Relaxed point defects in Dy5Lu3Ir2Mg2 (F-43m)

Each is one defect in a periodic cell, named by the atoms that it adds and removes. Nearby atoms may have rearranged, and its site needn't be the most stable one. Unless it was free, the lattice is the bulk crystal's, which may come from another functional.

One Dy vacancy (Dy19Ir8Lu12Mg8), relaxed in r2SCAN:
47
Lattice="6.7959 0 6.7959 0 -6.7959 -6.7959 27.1835 0 0" pbc="T T T"
Lu 9.364 -6.771 -6.729
Lu 3.95 -6.669 -6.652
Dy 14.863 -5.525 -5.463
Ir 12.039 -5.334 -5.301
Mg 4.538 -4.432 -4.376
Lu 20.408 -6.776 -4.299
Dy 23.826 -5.924 -3.448
Dy 10.15 -5.916 -3.299
Dy 7.676 -3.442 -3.299
Dy 26.391 -3.384 -3.323
Lu 27.287 -6.693 -2.76
Mg 15.899 -4.489 -2.308
Mg 2.37 -4.426 -2.236
Mg 4.512 -2.284 -2.166
Ir 21.893 -5.291 -1.484
Ir 25.706 -1.478 -1.456
Dy 5.53 -5.524 -1.28
Dy 19.104 -5.475 -1.309
Ir 8.361 -5.231 -1.184
Dy 23.786 -3.398 -0.8
Dy 10.265 -3.326 -0.755
Lu 24.728 -6.765 -0.062
Lu 20.418 -2.455 -0.062
Lu 29.653 -6.784 -0.028
Lu 27.195 -4.326 -0.028
Lu 13.617 -4.228 0.067
Lu 6.923 -2.845 0.144
Dy 17.028 -3.36 0.816
Dy 30.602 -3.378 0.917
Dy 25.923 -1.261 1.277
Dy 12.297 -1.295 1.375
Ir 32.678 -5.236 1.519
Ir 15.054 -1.553 1.495
Ir 28.744 -1.302 1.519
Mg 24.89 -4.472 2.294
Mg 22.712 -2.294 2.294
Mg 9.16 -2.258 2.42
Lu 6.726 -0.07 2.393
Dy 28.055 -3.357 3.348
Dy 19.582 -3.391 3.391
Dy 16.997 -0.806 3.391
Dy 30.596 -0.792 3.473
Mg 24.912 -2.272 4.437
Lu 13.558 -0.034 4.491
Ir 18.927 -1.461 5.309
Dy 8.068 -1.266 5.516
Dy 21.708 -1.284 5.487

One Lu vacancy (Dy20Ir8Lu11Mg8, net moment 0.8 μB), relaxed in r2SCAN:
47
Lattice="6.7959 0 6.7959 0 -6.7959 -6.7959 27.1835 0 0" pbc="T T T"
Dy 1.359 -5.564 -5.53
Ir 12.118 -5.331 -5.252
Mg 4.49 -4.51 -4.506
Mg 18.072 -4.484 -4.484
Lu 20.387 -6.787 -4.284
Dy 10.176 -5.969 -3.396
Dy 23.795 -5.964 -3.422
Dy 21.163 -3.436 -3.36
Dy 26.422 -3.464 -3.331
Mg 2.314 -4.484 -2.311
Mg 15.909 -4.494 -2.301
Mg 4.49 -2.29 -2.286
Mg 18.072 -2.312 -2.312
Ir 8.137 -5.241 -1.555
Ir 21.895 -5.319 -1.477
Ir 12.118 -1.543 -1.465
Dy 5.388 -5.49 -1.306
Dy 19.078 -5.519 -1.276
Dy 1.359 -1.266 -1.232
Dy 10.176 -3.4 -0.827
Dy 23.795 -3.374 -0.832
Lu 24.725 -6.768 -0.028
Lu 29.573 -6.793 -0.003
Lu 13.632 -4.181 0.013
Lu 27.192 -4.248 0.024
Lu 6.835 -2.689 0.005
Lu 20.387 -2.511 -0.009
Lu 9.305 -0.009 0.009
Dy 17.008 -3.391 0.823
Dy 30.534 -3.425 0.834
Dy 21.723 -5.488 1.297
Dy 12.256 -1.314 1.314
Dy 25.807 -1.25 1.25
Ir 32.565 -5.198 1.458
Ir 15.05 -1.494 1.494
Ir 28.523 -1.569 1.569
Mg 9.114 -2.322 2.322
Mg 22.706 -2.299 2.299
Lu 6.835 -0.005 2.689
Dy 14.377 -3.377 3.377
Dy 19.605 -3.352 3.352
Dy 17.008 -0.823 3.391
Dy 30.534 -0.834 3.425
Lu 13.632 -0.013 4.181
Lu 27.192 -0.024 4.248
Ir 32.565 -1.458 5.198
Dy 21.723 -1.297 5.488

One Mg vacancy (Dy20Ir8Lu12Mg7), relaxed in r2SCAN:
47
Lattice="6.7959 0 6.7959 0 -6.7959 -6.7959 27.1835 0 0" pbc="T T T"
Lu 17.94 -6.78 -6.765
Lu 22.912 -6.788 -6.788
Dy 1.316 -5.48 -5.45
Ir 12.138 -5.383 -5.215
Mg 4.487 -4.496 -4.495
Lu 20.421 -6.762 -4.192
Dy 10.125 -5.962 -3.44
Dy 23.821 -5.97 -3.389
Dy 7.63 -3.467 -3.44
Dy 26.364 -3.402 -3.386
Lu 27.203 -6.776 -2.465
Mg 2.338 -4.458 -2.3
Mg 15.899 -4.488 -2.295
Mg 18.085 -2.303 -2.281
Ir 21.841 -5.342 -1.542
Ir 8.293 -5.299 -1.439
Ir 25.675 -1.508 -1.449
Dy 5.493 -5.542 -1.345
Dy 19.058 -5.472 -1.242
Dy 14.916 -1.329 -1.242
Dy 10.197 -3.395 -0.848
Dy 23.769 -3.414 -0.813
Lu 13.557 -4.366 -0.027
Lu 27.192 -4.272 0.008
Lu 6.776 -2.59 -0.02
Lu 20.404 -2.448 0.031
Lu 4.206 -0.02 -0.02
Lu 9.225 -0.035 -0.027
Dy 30.556 -3.423 0.844
Dy 16.978 -3.41 0.852
Dy 12.237 -1.355 1.23
Dy 21.718 -5.466 1.272
Dy 25.905 -1.278 1.325
Ir 32.515 -5.252 1.434
Ir 28.728 -1.464 1.434
Ir 15.005 -1.454 1.581
Mg 24.883 -4.466 2.325
Mg 9.096 -2.309 2.301
Mg 22.717 -2.301 2.325
Lu 6.755 -0.041 2.431
Dy 19.571 -3.392 3.388
Dy 28.01 -3.362 3.407
Dy 16.996 -0.816 3.388
Dy 30.577 -0.819 3.41
Lu 13.571 -0.02 4.144
Ir 18.928 -1.459 5.265
Dy 8.05 -1.303 5.451

One Ir vacancy (Dy20Ir7Lu12Mg8), relaxed in r2SCAN:
47
Lattice="6.7959 0 6.7959 0 -6.7959 -6.7959 27.1835 0 0" pbc="T T T"
Lu 9.223 -6.765 -6.739
Dy 1.318 -5.477 -5.466
Ir 12.125 -5.319 -5.314
Mg 18.066 -4.495 -4.482
Lu 20.462 -6.721 -4.347
Dy 10.192 -5.953 -3.394
Dy 23.809 -5.99 -3.387
Dy 7.639 -3.4 -3.394
Lu 13.594 -6.793 -2.527
Lu 27.19 -6.789 -2.495
Mg 2.323 -4.473 -2.314
Mg 15.894 -4.494 -2.306
Mg 18.072 -2.316 -2.299
Ir 21.807 -5.376 -1.561
Ir 25.696 -1.488 -1.477
Ir 8.319 -5.272 -1.43
Dy 5.5 -5.478 -1.303
Dy 19.06 -5.478 -1.306
Dy 14.91 -1.327 -1.306
Dy 10.196 -3.396 -0.839
Dy 23.772 -3.411 -0.831
Lu 11.075 -6.787 -0.005
Lu 27.178 -4.262 -0.025
Lu 6.805 -2.517 -0.005
Lu 20.378 -2.493 0.013
Lu 17.895 -0.01 0.013
Lu 13.622 -4.369 0.057
Dy 16.998 -3.39 0.829
Dy 30.578 -3.401 0.824
Dy 21.685 -5.499 1.264
Dy 12.284 -1.308 1.325
Dy 25.881 -1.303 1.312
Ir 32.499 -5.304 1.481
Ir 15.069 -1.467 1.482
Ir 28.675 -1.48 1.481
Mg 11.293 -4.47 2.308
Mg 9.122 -2.299 2.308
Mg 22.689 -2.322 2.314
Lu 6.773 -0.023 2.527
Dy 19.56 -3.416 3.374
Dy 27.99 -3.375 3.409
Dy 33.157 -3.397 3.398
Dy 16.971 -0.828 3.374
Dy 30.583 -0.822 3.398
Mg 11.291 -2.3 4.479
Dy 8.113 -1.296 5.493
Lu 29.717 -0.005 6.771
